Relaxed structures from a DFT study of one Au atom on free-standing monolayer 1H-MoS2 with Re in place of one Mo

They can include metastable forms and reference structures, such as a clean host or a free molecule. Learned potentials proposed many of the starting structures, and made any amorphous part.

A slab (AuMo26ReS54), relaxed in r2SCAN+rVV10:
82
Lattice="14.2758 8.2421 0 -14.2758 8.2421 0 0 0 17" pbc="T T F"
S -3.176 1.839 5.915
S 3.174 1.839 5.915
S -4.764 4.58 5.921
S -1.584 4.56 5.931
S 1.582 4.56 5.931
S 4.761 4.58 5.921
S -9.524 7.326 5.919
S -6.346 7.327 5.922
S -3.173 7.318 5.925
S -0.001 7.313 5.928
S 3.171 7.318 5.925
S 6.344 7.327 5.922
S 9.521 7.326 5.919
S -7.924 10.076 5.921
S -4.749 10.076 5.928
S -1.587 10.067 5.926
S 1.585 10.067 5.926
S 4.747 10.076 5.929
S 7.922 10.076 5.921
S -6.335 12.824 5.926
S -3.156 12.828 5.94
S -0.001 12.826 5.942
S 3.154 12.828 5.941
S 6.332 12.824 5.926
S -1.552 15.569 5.948
S 1.55 15.569 5.948
S -0.001 1.782 5.962
Mo -1.599 2.73 7.489
Mo 1.597 2.73 7.489
Mo -9.527 5.499 7.487
Mo -6.351 5.496 7.479
Mo -3.174 5.485 7.482
Mo -0.001 5.481 7.486
Mo 3.172 5.485 7.482
Mo 6.348 5.496 7.479
Mo 9.525 5.499 7.487
Mo -7.934 8.243 7.476
Mo -4.759 8.239 7.481
Mo -1.588 8.232 7.482
Mo 1.585 8.232 7.482
Mo 4.757 8.239 7.481
Mo 7.932 8.243 7.476
Mo -11.111 8.25 7.454
Mo 11.108 8.251 7.454
Mo -9.512 10.99 7.476
Mo -6.34 10.991 7.48
Mo -3.164 10.989 7.489
Mo -0.001 10.98 7.475
Mo 3.161 10.989 7.489
Mo 6.337 10.991 7.48
Mo 9.51 10.99 7.476
Mo -1.575 13.744 7.514
Mo 1.573 13.744 7.514
Re -0.001 16.449 7.527
S -7.936 4.581 9.037
S -4.765 4.577 9.036
S -1.589 4.564 9.041
S 1.587 4.564 9.041
S 4.763 4.577 9.036
S 7.934 4.581 9.037
S -9.53 7.335 9.035
S -6.35 7.327 9.035
S -3.176 7.318 9.038
S -0.001 7.316 9.039
S 3.174 7.318 9.038
S 6.348 7.327 9.035
S 9.528 7.335 9.035
S -11.088 10.066 9.041
S -7.928 10.074 9.033
S -4.756 10.071 9.038
S -1.583 10.063 9.043
S 1.581 10.064 9.043
S 4.754 10.071 9.038
S 7.926 10.074 9.033
S 11.086 10.066 9.041
S -0.001 1.805 9.051
S -3.175 12.821 9.057
S -0.001 12.809 9.075
S 3.173 12.821 9.057
S -1.559 15.566 9.091
S 1.556 15.565 9.091
Au -0.001 14.937 11.085

A slab (AuMo26ReS54), relaxed in r2SCAN+rVV10:
82
Lattice="14.2758 8.2421 0 -14.2758 8.2421 0 0 0 17" pbc="T T F"
S -12.497 7.214 5.61
Au -12.745 7.357 7.764
S -3.172 1.831 8.274
S 0.008 1.785 8.291
S 3.16 1.826 8.258
S -7.942 4.584 8.263
S -4.764 4.578 8.268
S -1.585 4.566 8.271
S 1.581 4.569 8.269
S 4.756 4.58 8.264
S 7.933 4.584 8.267
S -9.538 7.334 8.262
S -6.354 7.329 8.264
S -3.177 7.322 8.266
S -0.003 7.321 8.267
S 3.17 7.325 8.267
S 6.346 7.331 8.267
S 9.529 7.332 8.271
S -7.934 10.076 8.263
S -4.76 10.076 8.266
S -1.589 10.074 8.263
S 1.582 10.074 8.263
S 4.751 10.08 8.265
S 7.928 10.078 8.269
S -3.167 12.83 8.268
S -0.001 12.833 8.258
S 3.155 12.834 8.262
S -1.542 15.584 8.292
Mo -4.763 2.749 9.828
Mo -1.586 2.739 9.836
Mo 1.584 2.732 9.824
Mo 4.755 2.748 9.82
Mo -9.537 5.506 9.811
Mo -6.354 5.498 9.821
Mo -3.176 5.49 9.825
Mo -0.003 5.489 9.825
Mo 3.17 5.49 9.822
Mo 6.344 5.498 9.822
Mo 9.521 5.499 9.825
Mo -11.13 8.244 9.806
Mo -7.941 8.247 9.821
Mo -4.764 8.242 9.821
Mo -1.589 8.241 9.822
Mo 1.582 8.241 9.822
Mo 4.755 8.246 9.822
Mo 7.933 8.246 9.825
Mo 11.111 8.245 9.836
Mo -6.347 10.992 9.821
Mo -3.171 10.993 9.821
Mo -0.003 10.991 9.82
Mo 3.163 10.995 9.822
Mo 6.337 10.995 9.822
Mo -1.575 13.746 9.823
Mo 1.571 13.759 9.805
Re -0.008 0.004 9.85
S -12.708 7.337 11.334
S -3.179 1.835 11.39
S 0.001 1.811 11.387
S -7.95 4.589 11.373
S -4.768 4.583 11.381
S -1.588 4.577 11.384
S 1.585 4.57 11.379
S 4.757 4.578 11.378
S 7.931 4.581 11.378
S -9.546 7.341 11.369
S -6.355 7.329 11.377
S -3.177 7.325 11.377
S -0.003 7.324 11.379
S 3.17 7.325 11.377
S 6.343 7.33 11.378
S 9.518 7.328 11.384
S -11.102 10.057 11.377
S -7.935 10.076 11.376
S -4.76 10.075 11.376
S -1.587 10.074 11.377
S 1.581 10.075 11.377
S 4.751 10.08 11.378
S 7.923 10.079 11.381
S -3.165 12.825 11.378
S 0.015 12.827 11.376
S 3.145 12.838 11.369
S -1.568 15.576 11.386

A slab (AuMo26ReS54), relaxed in r2SCAN+rVV10:
82
Lattice="14.2758 8.2421 0 -14.2758 8.2421 0 0 0 17" pbc="T T F"
S -0.014 1.787 5.948
S -1.586 4.547 5.94
S -4.762 4.569 5.926
S 1.587 4.561 5.918
S 4.767 4.571 5.92
S -9.532 7.319 5.931
S -6.349 7.316 5.925
S -3.173 7.302 5.928
S 0 7.301 5.926
S 3.176 7.312 5.921
S 6.355 7.321 5.928
S 9.535 7.324 5.94
S 12.71 7.342 5.947
S -11.093 10.059 5.914
S -7.925 10.063 5.921
S -4.755 10.06 5.921
S -1.585 10.052 5.92
S 1.588 10.056 5.921
S 4.755 10.065 5.925
S 7.928 10.064 5.926
S 11.111 10.058 5.941
S -6.334 12.815 5.926
S -3.167 12.812 5.918
S 0.007 12.801 5.914
S 3.161 12.82 5.931
S 6.336 12.814 5.928
S 1.546 15.579 5.962
Mo -1.583 2.719 7.513
Mo 1.594 2.724 7.454
Mo -6.35 5.486 7.483
Mo -3.175 5.472 7.489
Mo 0.002 5.471 7.486
Mo 3.175 5.478 7.475
Mo 6.352 5.486 7.48
Mo -11.109 8.247 7.489
Mo -7.936 8.233 7.482
Mo -4.759 8.229 7.481
Mo -1.585 8.222 7.48
Mo 1.588 8.224 7.479
Mo 4.759 8.231 7.48
Mo 7.939 8.237 7.489
Mo 11.119 8.235 7.513
Re 14.247 8.247 7.527
Mo -9.51 10.981 7.475
Mo -6.339 10.979 7.479
Mo -3.167 10.977 7.475
Mo 0 10.97 7.476
Mo 3.167 10.98 7.482
Mo 6.339 10.98 7.482
Mo 9.512 10.98 7.475
Mo -4.747 13.728 7.486
Mo -1.573 13.724 7.454
Mo 1.568 13.721 7.489
Mo 4.75 13.73 7.487
S 3.177 1.836 9.041
S -4.766 4.566 9.043
S 1.591 4.551 9.034
S 4.764 4.569 9.032
S -9.526 7.322 9.041
S -6.348 7.319 9.038
S -3.174 7.311 9.038
S 0.002 7.308 9.036
S 3.173 7.308 9.035
S 6.347 7.317 9.038
S -7.927 10.066 9.036
S -4.753 10.064 9.035
S -1.586 10.056 9.032
S 1.585 10.056 9.036
S 4.753 10.062 9.038
S 7.928 10.069 9.043
S -6.338 12.81 9.036
S -3.156 12.813 9.034
S -0.012 12.797 9.041
S 3.162 12.813 9.041
S 6.339 12.812 9.039
S -0.014 1.795 9.09
S -1.583 4.566 9.056
S 9.52 7.312 9.056
S 12.704 7.338 9.09
S 11.096 10.066 9.074
S 1.566 15.568 9.051
Au 12.938 9 11.085
